Relaxed crystal structures

KNa2BP2 (I4/mmm), relaxed in r2SCAN+rVV10:
{"group": "I4/mmm", "cell": {"a": 4.802, "c": 13.168}, "sites": [["K", "2a", 0, 0, 0], ["Na", "4d", 0, 0.5, 0.25], ["B", "2b", 0, 0, 0.5], ["P", "4e", 0, 0, 0.3659]]}

Be5B2C2 (P3m1), relaxed in r2SCAN+rVV10:
{"group": "P3m1", "cell": {"a": 3.038, "c": 7.578}, "sites": [["B", "1a", 0, 0, 0], ["B", "1c", "2/3", "1/3", 0.0701], ["C", "1c", "2/3", "1/3", 0.3226], ["C", "1b", "1/3", "2/3", 0.6529], ["Be", "1a", 0, 0, 0.2435], ["Be", "1a", 0, 0, 0.7355], ["Be", "1c", "2/3", "1/3", 0.573], ["Be", "1b", "1/3", "2/3", 0.406], ["Be", "1b", "1/3", "2/3", 0.904]]}

Be11B2C5 (P3m1), relaxed in r2SCAN+rVV10:
{"group": "P3m1", "cell": {"a": 3.045, "c": 15.066}, "sites": [["B", "1a", 0, 0, 0], ["B", "1c", "2/3", "1/3", 0.0347], ["Be", "1a", 0, 0, 0.1224], ["C", "1c", "2/3", "1/3", 0.1628], ["Be", "1b", "1/3", "2/3", 0.2042], ["Be", "1c", "2/3", "1/3", 0.2878], ["C", "1b", "1/3", "2/3", 0.3286], ["Be", "1a", 0, 0, 0.3703], ["Be", "1b", "1/3", "2/3", 0.4533], ["C", "1a", 0, 0, 0.4943], ["Be", "1c", "2/3", "1/3", 0.536], ["Be", "1a", 0, 0, 0.619], ["C", "1c", "2/3", "1/3", 0.6599], ["Be", "1b", "1/3", "2/3", 0.7016], ["Be", "1c", "2/3", "1/3", 0.7847], ["C", "1b", "1/3", "2/3", 0.8257], ["Be", "1a", 0, 0, 0.8667], ["Be", "1b", "1/3", "2/3", 0.9511]]}

Be3SiB2 (I-42d), relaxed in r2SCAN+rVV10:
{"group": "I-42d", "cell": {"a": 4.691, "c": 9.337}, "sites": [["Si", "4a", 0, 0, 0], ["Be", "4b", 0, 0, 0.5], ["Be", "8c", 0, 0, 0.2577], ["B", "8d", 0.2435, 0.25, 0.125]]}

Be3SiB2 (Ia-3), relaxed in r2SCAN+rVV10:
{"group": "Ia-3", "cell": {"a": 9.355}, "sites": [["Be", "48e", 0.1317, 0.38, 0.124], ["Si", "16c", 0.1237, 0.1237, 0.1237], ["B", "8a", 0, 0, 0], ["B", "24d", 0.2451, 0, 0.25]]}

Be7SiB2C2 (P-4m2), relaxed in r2SCAN+rVV10:
{"group": "P-4m2", "cell": {"a": 3.185, "c": 9.035}, "sites": [["Si", "1a", 0, 0, 0], ["Be", "1b", 0.5, 0.5, 0], ["B", "2g", 0, 0.5, 0.1302], ["Be", "2e", 0, 0, 0.2639], ["Be", "2f", 0.5, 0.5, 0.2582], ["C", "2g", 0, 0.5, 0.6186], ["Be", "1c", 0.5, 0.5, 0.5], ["Be", "1d", 0, 0, 0.5]]}

Be11SiB2C4 (P-4m2), relaxed in r2SCAN+rVV10:
{"group": "P-4m2", "cell": {"a": 3.142, "c": 13.362}, "sites": [["Si", "1a", 0, 0, 0], ["Be", "1b", 0.5, 0.5, 0], ["B", "2g", 0, 0.5, 0.0884], ["Be", "2e", 0, 0, 0.1789], ["Be", "2f", 0.5, 0.5, 0.175], ["C", "2g", 0, 0.5, 0.7418], ["Be", "2e", 0, 0, 0.3391], ["Be", "2f", 0.5, 0.5, 0.3379], ["C", "2g", 0, 0.5, 0.4192], ["Be", "1c", 0.5, 0.5, 0.5], ["Be", "1d", 0, 0, 0.5]]}

Be11SiB2C4 (P-4m2), relaxed in r2SCAN:
{"group": "P-4m2", "cell": {"a": 3.144, "c": 13.371}, "sites": [["Si", "1a", 0, 0, 0], ["Be", "1b", 0.5, 0.5, 0], ["B", "2g", 0, 0.5, 0.0883], ["Be", "2e", 0, 0, 0.1789], ["Be", "2f", 0.5, 0.5, 0.1749], ["C", "2g", 0, 0.5, 0.7419], ["Be", "2e", 0, 0, 0.3391], ["Be", "2f", 0.5, 0.5, 0.3379], ["C", "2g", 0, 0.5, 0.4192], ["Be", "1c", 0.5, 0.5, 0.5], ["Be", "1d", 0, 0, 0.5]]}

Be11SiB2C4 (Pmmn), relaxed in r2SCAN+rVV10:
{"group": "Pmmn", "origin": 2, "cell": {"a": 3.142, "b": 3.142, "c": 26.715}, "sites": [["Be", "2a", 0.25, 0.25, 0.9981], ["Si", "2a", 0.25, 0.25, 0.0882], ["Be", "2a", 0.25, 0.25, 0.9115], ["Be", "2a", 0.25, 0.25, 0.1778], ["Be", "2a", 0.25, 0.25, 0.8241], ["Be", "2a", 0.25, 0.25, 0.2579], ["Be", "2a", 0.25, 0.25, 0.7427], ["Be", "2a", 0.25, 0.25, 0.3385], ["Be", "2a", 0.25, 0.25, 0.6617], ["Be", "2a", 0.25, 0.25, 0.4192], ["Be", "2a", 0.25, 0.25, 0.5808], ["Be", "2a", 0.25, 0.25, 0.5], ["B", "2b", 0.25, 0.75, 0.0442], ["B", "2b", 0.25, 0.75, 0.8675], ["C", "2b", 0.25, 0.75, 0.2175], ["C", "2b", 0.25, 0.75, 0.702], ["C", "2b", 0.25, 0.75, 0.3788], ["C", "2b", 0.25, 0.75, 0.5404]]}

Be11SiB2C4 (P3m1), relaxed in r2SCAN+rVV10:
{"group": "P3m1", "cell": {"a": 3.147, "c": 15.412}, "sites": [["B", "1a", 0, 0, 0], ["Si", "1c", "2/3", "1/3", 0.0537], ["Be", "1a", 0, 0, 0.154], ["B", "1c", "2/3", "1/3", 0.1808], ["Be", "1b", "1/3", "2/3", 0.2263], ["Be", "1c", "2/3", "1/3", 0.3079], ["C", "1b", "1/3", "2/3", 0.3488], ["Be", "1a", 0, 0, 0.3883], ["Be", "1b", "1/3", "2/3", 0.4678], ["C", "1a", 0, 0, 0.5095], ["Be", "1c", "2/3", "1/3", 0.5489], ["Be", "1a", 0, 0, 0.6284], ["C", "1c", "2/3", "1/3", 0.6701], ["Be", "1b", "1/3", "2/3", 0.7094], ["Be", "1c", "2/3", "1/3", 0.7891], ["C", "1b", "1/3", "2/3", 0.8308], ["Be", "1a", 0, 0, 0.8696], ["Be", "1b", "1/3", "2/3", 0.9503]]}
